Relaxed structures from a DFT study of these cases, among others:
- the reaction HfBr2* + F* + HBr(g) → HfBr3* + HF(g) at the added Hf atom (originally bonded to 6 F) on HfF4(100) with one added HfF4 unit
- the reaction HfBr3* + F* → HfFBr3(g) at the added Hf atom (originally bonded to 6 F) on HfF4(100) with one added HfF4 unit
- the reaction Hf* + 4 F* → HfF4(g) at the added Hf atom (originally bonded to 6 F) on HfF4(100) with one added HfF4 unit
- the reaction Hf* + 4 F* + 3 HBr(g) → HfFBr3(g) + 3 HF(g) at the added Hf atom (originally bonded to 6 F) on HfF4(100) with one added HfF4 unit
- the etch reaction HfF4(s) + 3 HBr(g) → HfFBr3(g) + 3 HF(g) of bulk HfF4 (C2/c)
- the reaction HfBr2* + F* + SiBr4(g) → HfBr3* + SiFBr3(g) at the added Hf atom (originally bonded to 6 F) on HfF4(100) with one added HfF4 unit
- the reaction Hf* + 4 F* + 3 SiBr4(g) → HfFBr3(g) + 3 SiFBr3(g) at the added Hf atom (originally bonded to 6 F) on HfF4(100) with one added HfF4 unit
- the added Hf atom (originally bonded to 6 F) carrying 2 Br (the surface has 2 F fewer) on HfF4(100) with one added HfF4 unit

They can include metastable forms and reference structures, such as a clean host or a free molecule. Learned potentials proposed many of the starting structures, and made any amorphous part.

A slab (3 Br, 129 F and 33 Hf atoms), relaxed in r2SCAN+rVV10 with the first 54 atoms held:
165
Lattice="12.5099 0 0 -3.1301 12.1119 0 0 0 35" pbc="T T F"
F 6.862 3.337 6
F -0.847 4.198 6.009
F -0.958 9.393 6
F 3.844 10.254 6.009
F 12.185 1.041 6.611
F 3.534 3.062 6.595
F 4.365 7.097 6.611
F 8.224 9.118 6.595
F 9.27 5.714 6.898
F 1.45 11.769 6.898
F 7.005 0.626 7.086
F -0.815 6.682 7.086
F 9.272 3.13 7.294
F 1.452 9.186 7.294
Hf 7.364 2.529 7.61
Hf 10.753 4.718 7.566
Hf -0.456 8.585 7.61
Hf 2.933 10.774 7.566
F 1.586 2.205 8.095
F 6.276 8.261 8.095
F 4.196 5.037 8.199
F 8.885 11.093 8.199
F 5.468 2.561 8.308
F 10.158 8.617 8.308
F 11.482 2.902 8.389
F 3.661 8.958 8.389
Hf -0.117 1.059 8.47
Hf 3.429 3.119 8.461
Hf 4.573 7.115 8.47
Hf 8.118 9.175 8.461
F 7.421 4.031 8.985
F -0.319 5.206 9.028
F -0.399 10.087 8.985
F 4.371 11.262 9.028
F 1.973 4.347 9.243
F 6.662 10.404 9.243
F 10.512 0.708 9.254
F 3.602 1.217 9.28
F 8.157 1.512 9.276
F 6.129 6.044 9.302
F 2.691 6.764 9.254
F 8.292 7.274 9.28
F 0.337 7.568 9.277
F -1.691 12.1 9.302
F 9.638 5.04 9.384
F 1.818 11.096 9.384
F 0.243 1.979 10.409
F 4.248 3.604 10.396
Hf 7.881 5.522 10.368
Hf 1.084 5.927 10.354
F 4.932 8.034 10.409
F 8.938 9.661 10.396
Hf 0.06 11.578 10.368
Hf 5.774 11.983 10.354
F 7.17 0.324 11.42
F 6.286 4.592 11.42
F 2.769 5.39 11.434
F -0.659 6.392 11.41
F 0.858 9.923 11.39
F 5.285 10.254 11.446
F -1.518 10.651 11.418
F 7.448 11.442 11.418
F 4.659 0.387 11.51
F 2.286 0.931 11.51
F 9.455 1.52 11.513
F 8.674 3.915 11.459
F 0.609 4.203 11.475
F 9.351 6.435 11.518
F 6.973 6.968 11.521
F 1.628 7.556 11.526
F -0.019 0.388 12.289
Hf 0.913 2.267 12.34
Hf 4.384 4.42 12.319
F 4.693 6.432 12.339
Hf 5.609 8.325 12.329
F 7.478 9.125 12.345
Hf 9.075 10.481 12.296
F 2.791 3.076 12.386
F 5.187 2.57 12.736
F 3.616 8.596 12.73
F 9.865 8.629 12.735
F 11.437 2.584 12.765
F 2.587 10.795 12.957
Hf 5.973 0.705 13.123
F 7.56 2.056 13.114
Hf 9.423 2.872 13.123
F 10.331 4.763 13.127
Hf 10.652 6.778 13.139
F -0.259 8.148 13.15
Hf 1.619 8.943 13.077
F -0.136 5.763 13.832
F 0.328 10.366 13.823
F 5.663 4.76 13.943
F 5.597 9.684 13.915
F -2.155 10.836 13.91
F 7.87 10.936 13.948
F 4.087 0.542 14.004
F 9.729 0.96 14.001
F 1.565 1.148 13.989
F 0.964 3.569 14.011
F 8.038 4.206 13.97
F 3.157 4.893 14.032
F 8.675 6.593 13.985
F 6.278 7.282 14.037
F 4.453 11.837 14.011
F 1.924 7.106 14.071
F 2.427 9.393 15.013
F 6.131 1.445 15.091
F 10.057 3.184 15.055
Hf 1.4 5.305 15.076
Hf 7.148 5.689 15.084
F -1.757 7.379 15.065
Hf 6.162 11.308 15.077
Hf -0.655 11.696 15.055
F -0.932 9.746 15.799
F 2.847 1.316 16.108
F -0.248 4.418 16.08
F 0.43 6.78 16.143
F 6.996 9.707 16.058
F 8.428 0.737 16.244
F 6.695 3.866 16.2
F 8.823 5.173 16.197
F 5.389 6.036 16.15
F 4.534 10.438 16.153
F 1.066 11.275 16.221
F 7.643 12.081 16.307
F 2.168 3.833 16.412
F 2.789 6.23 16.383
F 7.538 7.244 16.425
F -2.216 11.875 16.397
Hf 2.639 10.171 16.919
Hf 6.972 1.978 16.993
F 11.326 2.234 17.022
Hf 10.439 4.123 16.974
Hf -0.907 8.088 17.097
F 1.118 8.866 17.093
F 4.929 2.269 17.25
F 6.263 -0.001 17.329
F 10.769 6.128 17.281
F 9.622 8.504 17.267
F 8.761 2.943 17.353
F 3.692 8.439 17.391
Hf 3.006 2.554 17.817
Hf 4.194 6.489 17.822
Hf 12.034 0.489 17.868
F 1.036 1.935 17.927
Hf 7.563 8.734 17.907
F 4.101 4.484 17.96
F 8.519 10.577 18.137
F -0.856 10.001 18.232
F 5.963 7.194 18.389
F 3.263 0.628 18.536
F 6.058 9.754 18.505
F 10.704 4.026 18.827
F -0.346 7.549 18.811
F 6.898 2.038 18.869
F 10.783 0.831 19.217
F 3.269 6.609 19.446
F -2.248 11.988 19.355
F 8.24 8.04 19.518
F 2.701 3.092 19.589
Br 2.12 10.298 19.554
Hf -0.465 11.151 19.903
Br -1.385 9.398 21.351
Br 3.358 0.585 21.71

A slab (3 Br, 129 F and 33 Hf atoms), relaxed in r2SCAN+rVV10 with the first 54 atoms held:
165
Lattice="12.5099 0 0 -3.1301 12.1119 0 0 0 35" pbc="T T F"
F 6.862 3.337 6
F -0.847 4.198 6.009
F -0.958 9.393 6
F 3.844 10.254 6.009
F 12.185 1.041 6.611
F 3.534 3.062 6.595
F 4.365 7.097 6.611
F 8.224 9.118 6.595
F 9.27 5.714 6.898
F 1.45 11.769 6.898
F 7.005 0.626 7.086
F -0.815 6.682 7.086
F 9.272 3.13 7.294
F 1.452 9.186 7.294
Hf 7.364 2.529 7.61
Hf 10.753 4.718 7.566
Hf -0.456 8.585 7.61
Hf 2.933 10.774 7.566
F 1.586 2.205 8.095
F 6.276 8.261 8.095
F 4.196 5.037 8.199
F 8.885 11.093 8.199
F 5.468 2.561 8.308
F 10.158 8.617 8.308
F 11.482 2.902 8.389
F 3.661 8.958 8.389
Hf -0.117 1.059 8.47
Hf 3.429 3.119 8.461
Hf 4.573 7.115 8.47
Hf 8.118 9.175 8.461
F 7.421 4.031 8.985
F -0.319 5.206 9.028
F -0.399 10.087 8.985
F 4.371 11.262 9.028
F 1.973 4.347 9.243
F 6.662 10.404 9.243
F 10.512 0.708 9.254
F 3.602 1.217 9.28
F 8.157 1.512 9.276
F 6.129 6.044 9.302
F 2.691 6.764 9.254
F 8.292 7.274 9.28
F 0.337 7.568 9.277
F -1.691 12.1 9.302
F 9.638 5.04 9.384
F 1.818 11.096 9.384
F 0.243 1.979 10.409
F 4.248 3.604 10.396
Hf 7.881 5.522 10.368
Hf 1.084 5.927 10.354
F 4.932 8.034 10.409
F 8.938 9.661 10.396
Hf 0.06 11.578 10.368
Hf 5.774 11.983 10.354
F 7.165 0.316 11.42
F 8.659 3.905 11.439
F 6.282 4.593 11.415
F 2.77 5.396 11.432
F -0.665 6.384 11.406
F 0.858 9.96 11.444
F 5.293 10.253 11.445
F -1.523 10.653 11.422
F 7.459 11.445 11.412
F 4.673 0.38 11.506
F 2.291 0.926 11.514
F 9.448 1.51 11.519
F 0.604 4.208 11.47
F 9.347 6.461 11.496
F 6.969 6.963 11.532
F 1.615 7.57 11.512
F -0.007 0.387 12.308
Hf 0.913 2.268 12.333
Hf 4.388 4.422 12.315
Hf 5.604 8.326 12.339
Hf 9.073 10.483 12.305
F 2.782 3.08 12.362
F 4.684 6.44 12.351
F 7.479 9.122 12.356
F 5.169 2.57 12.747
F 11.436 2.579 12.737
F 3.604 8.617 12.72
F 9.872 8.635 12.734
F 10.332 4.762 13.032
Hf 5.974 0.709 13.125
F 7.549 2.082 13.107
Hf 9.425 2.876 13.114
Hf 10.641 6.77 13.106
F -0.259 8.117 13.137
Hf 1.612 8.932 13.113
F 2.551 10.802 13.076
F 5.684 4.767 13.934
F -0.207 5.754 13.895
F 5.585 9.682 13.915
F 0.267 10.291 13.929
F -2.153 10.832 13.94
F 7.857 10.955 13.942
F 4.049 0.527 13.969
F 9.744 1.005 14.038
F 1.574 1.183 14.005
F 0.941 3.587 13.981
F 8.072 4.23 13.958
F 3.179 4.862 14.015
F 8.69 6.602 13.985
F 1.927 7.022 13.987
F 4.498 11.867 13.953
F 6.264 7.272 14.063
F 10.122 3.264 15.015
Hf 1.415 5.297 15.044
F -1.754 7.427 15.042
F 6.105 1.425 15.081
Hf 7.156 5.684 15.096
F 2.3 9.249 15.054
Hf 6.151 11.317 15.089
Hf -0.651 11.734 15.065
F 6.967 9.681 16.03
F 2.933 1.341 16.138
F 6.776 3.844 16.134
F -0.172 4.429 16.145
F 0.489 6.833 16.131
F -1.018 9.889 16.064
F 4.486 10.503 16.12
F 8.417 0.758 16.233
F 8.88 5.217 16.203
F 5.396 5.899 16.235
F 1.055 11.289 16.216
F 2.263 3.808 16.274
F -2.243 12.014 16.34
F 7.612 12.031 16.35
F 2.796 6.167 16.36
F 7.484 7.223 16.441
Hf 6.968 1.982 16.999
F 11.292 2.213 16.951
Hf 10.464 4.104 16.966
Hf -0.953 8.057 16.977
Hf 2.626 10.184 16.99
F 3.719 8.368 17.128
F 9.564 8.528 17.06
F 4.936 2.455 17.207
F 6.199 0.079 17.339
F 8.785 2.952 17.335
F 10.867 6.121 17.325
F 0.974 8.953 17.29
F 1.024 2.083 17.743
Hf 2.998 2.605 17.765
Hf 4.17 6.54 17.819
Hf 12.051 0.528 17.885
Hf 7.6 8.776 17.881
F 8.653 10.594 18.147
F 3.861 4.516 18.173
F 5.912 7.284 18.394
F 6.162 9.857 18.509
F 3.357 0.775 18.605
F 10.785 3.99 18.81
F -0.973 8.164 18.841
F 2.755 10.102 18.85
F 6.894 2.152 18.862
F 10.717 0.856 19.156
F 0.931 0.221 19.337
F 3.154 6.798 19.37
F 8.306 7.973 19.424
F 2.484 2.768 19.675
Hf 2.619 0.695 20.657
Br -0.189 10.401 20.99
Br 4.797 1.521 21.483
Br 1.016 1.422 22.371

A slab (3 Br, 129 F and 33 Hf atoms), relaxed in r2SCAN+rVV10 with the first 54 atoms held:
165
Lattice="12.5099 0 0 -3.1301 12.1119 0 0 0 35" pbc="T T F"
F 6.862 3.337 6
F -0.847 4.198 6.009
F -0.958 9.393 6
F 3.844 10.254 6.009
F 12.185 1.041 6.611
F 3.534 3.062 6.595
F 4.365 7.097 6.611
F 8.224 9.118 6.595
F 9.27 5.714 6.898
F 1.45 11.769 6.898
F 7.005 0.626 7.086
F -0.815 6.682 7.086
F 9.272 3.13 7.294
F 1.452 9.186 7.294
Hf 7.364 2.529 7.61
Hf 10.753 4.718 7.566
Hf -0.456 8.585 7.61
Hf 2.933 10.774 7.566
F 1.586 2.205 8.095
F 6.276 8.261 8.095
F 4.196 5.037 8.199
F 8.885 11.093 8.199
F 5.468 2.561 8.308
F 10.158 8.617 8.308
F 11.482 2.902 8.389
F 3.661 8.958 8.389
Hf -0.117 1.059 8.47
Hf 3.429 3.119 8.461
Hf 4.573 7.115 8.47
Hf 8.118 9.175 8.461
F 7.421 4.031 8.985
F -0.319 5.206 9.028
F -0.399 10.087 8.985
F 4.371 11.262 9.028
F 1.973 4.347 9.243
F 6.662 10.404 9.243
F 10.512 0.708 9.254
F 3.602 1.217 9.28
F 8.157 1.512 9.276
F 6.129 6.044 9.302
F 2.691 6.764 9.254
F 8.292 7.274 9.28
F 0.337 7.568 9.277
F -1.691 12.1 9.302
F 9.638 5.04 9.384
F 1.818 11.096 9.384
F 0.243 1.979 10.409
F 4.248 3.604 10.396
Hf 7.881 5.522 10.368
Hf 1.084 5.927 10.354
F 4.932 8.034 10.409
F 8.938 9.661 10.396
Hf 0.06 11.578 10.368
Hf 5.774 11.983 10.354
F 7.176 0.335 11.428
F 6.287 4.589 11.421
F 2.77 5.388 11.435
F -0.666 6.384 11.402
F 0.851 9.929 11.398
F 5.281 10.255 11.446
F -1.518 10.65 11.417
F 7.444 11.441 11.419
F 4.666 0.394 11.496
F 2.287 0.93 11.512
F 9.452 1.524 11.509
F 8.68 3.911 11.453
F 0.61 4.202 11.474
F 9.346 6.428 11.53
F 6.972 6.965 11.521
F 1.629 7.554 11.526
F -0.021 0.385 12.279
Hf 0.912 2.267 12.339
Hf 4.386 4.418 12.321
F 4.692 6.431 12.341
Hf 5.609 8.324 12.328
F 7.475 9.123 12.335
Hf 9.075 10.48 12.295
F 2.794 3.073 12.389
F 5.192 2.571 12.743
F 3.615 8.596 12.724
F 9.86 8.627 12.737
F 11.437 2.582 12.771
F 2.576 10.797 12.944
Hf 5.968 0.7 13.127
Hf 9.42 2.871 13.12
F 10.342 4.762 13.143
Hf 10.659 6.779 13.142
F -0.263 8.151 13.115
Hf 1.619 8.944 13.078
F 7.559 2.054 13.152
F -0.117 5.776 13.816
F 8.036 4.238 13.931
F 5.598 9.673 13.917
F 0.332 10.332 13.875
F -2.146 10.834 13.908
F 7.876 10.922 13.945
F 4.057 0.534 13.962
F 9.732 0.944 13.981
F 1.538 1.149 13.987
F 0.974 3.572 14.008
F 5.654 4.763 13.951
F 3.155 4.902 14.034
F 8.701 6.609 14.017
F 6.284 7.274 14.039
F 4.45 11.82 14.007
F 1.917 7.129 14.092
F 2.476 9.418 15.002
F 6.105 1.389 15.108
F 10.014 3.164 15.057
Hf 1.401 5.303 15.078
Hf 7.152 5.686 15.085
F -1.711 7.411 15.065
Hf 6.165 11.304 15.073
Hf -0.664 11.71 15.059
F -0.963 9.799 15.868
F -0.282 4.413 16.021
F 2.847 1.362 16.062
F 7.003 9.701 16.052
F 8.432 0.736 16.229
F 6.712 3.829 16.164
F 8.811 5.156 16.203
F 5.409 6.011 16.185
F 0.435 6.735 16.172
F 4.546 10.43 16.169
F 1.09 11.311 16.18
F 7.654 12.082 16.281
F 2.817 6.262 16.367
F 7.547 7.242 16.431
F -2.221 11.924 16.406
F 2.132 3.858 16.455
Hf 2.63 10.182 16.903
Hf 6.981 1.965 17.002
F 11.375 2.242 16.979
Hf 10.44 4.112 16.967
F 1.116 8.847 17.012
Hf -0.892 8.08 17.104
F 4.935 2.268 17.242
F 10.754 6.118 17.269
F 9.64 8.488 17.293
F 8.777 2.927 17.366
F 3.169 12.102 17.389
F 3.636 8.477 17.525
Hf 3.015 2.537 17.812
Hf 4.187 6.495 17.834
Hf 12.01 0.5 17.874
Hf 7.578 8.744 17.903
F 1.05 1.904 17.966
F 4.078 4.486 17.96
F 8.569 10.582 18.092
F -0.785 9.945 18.326
F 3.274 0.561 18.41
F 5.948 7.236 18.381
F 6.103 9.796 18.508
F 10.76 4.002 18.812
F -0.289 7.474 18.78
F 1.845 10.442 18.785
F 6.894 2.094 18.872
F 10.559 0.808 19.022
F 3.291 6.554 19.476
F 8.239 8.064 19.527
F 2.795 2.975 19.621
Hf 0.11 11.049 19.845
Br -2.326 12.02 20.258
Br 4.574 0.49 21.248
Br -0.076 9.234 21.479

A slab (3 Br, 129 F and 33 Hf atoms), relaxed in r2SCAN+rVV10 with the first 54 atoms held:
165
Lattice="12.5099 0 0 -3.1301 12.1119 0 0 0 35" pbc="T T F"
F 6.862 3.337 6
F -0.847 4.198 6.009
F -0.958 9.393 6
F 3.844 10.254 6.009
F 12.185 1.041 6.611
F 3.534 3.062 6.595
F 4.365 7.097 6.611
F 8.224 9.118 6.595
F 9.27 5.714 6.898
F 1.45 11.769 6.898
F 7.005 0.626 7.086
F -0.815 6.682 7.086
F 9.272 3.13 7.294
F 1.452 9.186 7.294
Hf 7.364 2.529 7.61
Hf 10.753 4.718 7.566
Hf -0.456 8.585 7.61
Hf 2.933 10.774 7.566
F 1.586 2.205 8.095
F 6.276 8.261 8.095
F 4.196 5.037 8.199
F 8.885 11.093 8.199
F 5.468 2.561 8.308
F 10.158 8.617 8.308
F 11.482 2.902 8.389
F 3.661 8.958 8.389
Hf -0.117 1.059 8.47
Hf 3.429 3.119 8.461
Hf 4.573 7.115 8.47
Hf 8.118 9.175 8.461
F 7.421 4.031 8.985
F -0.319 5.206 9.028
F -0.399 10.087 8.985
F 4.371 11.262 9.028
F 1.973 4.347 9.243
F 6.662 10.404 9.243
F 10.512 0.708 9.254
F 3.602 1.217 9.28
F 8.157 1.512 9.276
F 6.129 6.044 9.302
F 2.691 6.764 9.254
F 8.292 7.274 9.28
F 0.337 7.568 9.277
F -1.691 12.1 9.302
F 9.638 5.04 9.384
F 1.818 11.096 9.384
F 0.243 1.979 10.409
F 4.248 3.604 10.396
Hf 7.881 5.522 10.368
Hf 1.084 5.927 10.354
F 4.932 8.034 10.409
F 8.938 9.661 10.396
Hf 0.06 11.578 10.368
Hf 5.774 11.983 10.354
F 7.169 0.32 11.425
F 6.281 4.602 11.42
F 2.777 5.397 11.422
F -0.653 6.36 11.429
F 0.86 9.954 11.437
F 5.283 10.252 11.445
F -1.515 10.645 11.414
F 7.443 11.44 11.424
F 4.684 0.383 11.487
F 2.297 0.932 11.51
F 9.445 1.517 11.519
F 8.65 3.902 11.453
F 0.618 4.202 11.469
F 9.343 6.442 11.527
F 6.974 6.977 11.51
F 1.634 7.569 11.511
F -0.01 0.377 12.266
Hf 0.913 2.27 12.337
Hf 4.381 4.423 12.32
F 4.694 6.44 12.35
Hf 5.611 8.324 12.327
F 7.479 9.131 12.35
Hf 9.082 10.48 12.299
F 2.789 3.079 12.392
F 5.184 2.569 12.738
F 11.434 2.57 12.743
F 3.612 8.609 12.732
F 9.86 8.627 12.733
Hf 5.962 0.702 13.118
F 7.555 2.057 13.141
Hf 9.425 2.875 13.117
F 10.33 4.757 13.058
F -0.259 8.121 13.09
Hf 1.613 8.924 13.099
F 2.549 10.794 13.05
Hf 10.65 6.778 13.153
F 4.016 0.52 13.913
F 5.671 4.756 13.941
F 5.606 9.666 13.918
F -2.121 10.828 13.915
F 9.741 0.984 14.024
F 1.517 1.161 13.981
F 0.937 3.603 13.989
F 8.057 4.2 13.992
F 3.161 4.925 14.001
F -0.224 5.757 13.957
F 8.73 6.569 14.046
F 1.898 7.063 14.042
F 6.323 7.267 14.02
F 0.309 10.262 13.959
F 7.883 10.954 13.954
F 4.48 11.83 13.962
F 10.146 3.237 15.025
F 6.072 1.377 15.093
Hf 1.417 5.29 15.104
Hf 7.138 5.676 15.101
F -1.724 7.548 15.056
F 2.438 9.276 15.06
Hf 6.157 11.308 15.061
Hf -0.653 11.743 15.074
F 2.844 1.421 16.018
F 7.005 9.707 16.049
F -0.968 9.909 16.047
F 5.382 6.066 16.142
F 0.464 6.839 16.137
F 4.529 10.407 16.121
F 1.188 11.309 16.097
F 8.372 0.716 16.201
F 2.371 3.792 16.213
F 6.648 3.836 16.187
F -0.135 4.396 16.213
F 8.781 5.134 16.246
F -2.292 11.986 16.324
F 7.578 12.091 16.344
F 7.547 7.24 16.42
F 2.776 6.197 16.454
Hf 2.656 10.156 16.909
Hf 6.937 1.961 16.994
Hf 10.447 4.109 16.964
F 11.342 2.237 17.054
Hf -0.914 8.07 17.098
F 10.771 6.118 17.156
F 1.055 8.956 17.187
F 4.899 2.191 17.292
F 8.766 2.892 17.273
F 9.617 8.467 17.311
F 3.174 12.075 17.38
F 3.645 8.418 17.459
Hf 2.95 2.585 17.821
Hf 12.001 0.467 17.876
Hf 4.204 6.431 17.87
Hf 7.541 8.727 17.899
F 1.048 1.839 17.969
F 4.343 4.45 18.014
F 3.115 0.326 18.067
F 8.532 10.561 18.114
F 5.97 7.211 18.372
F 6.051 9.781 18.48
F -0.954 9.874 18.584
F 2.037 3.991 18.738
F 10.582 4.068 18.83
F -0.385 7.436 18.791
F 6.93 2.058 18.87
F 10.749 0.816 19.227
F -2.295 11.961 19.406
F 8.207 8.103 19.546
F 3.406 6.598 19.553
Br 2.121 10.389 19.599
Hf -0.379 11.361 19.755
Br 3.445 1.787 20.441
Br -0.698 10.64 22.083

A molecule (3 Br, 1 F and 1 Hf atoms), relaxed in r2SCAN+rVV10:
5
pbc="F F F"
Hf 0.005 0.063 -0.065
F 0.099 1.353 -1.411
Br -0.184 -2.143 -1.122
Br 2.05 0.2 1.282
Br -1.969 0.528 1.316
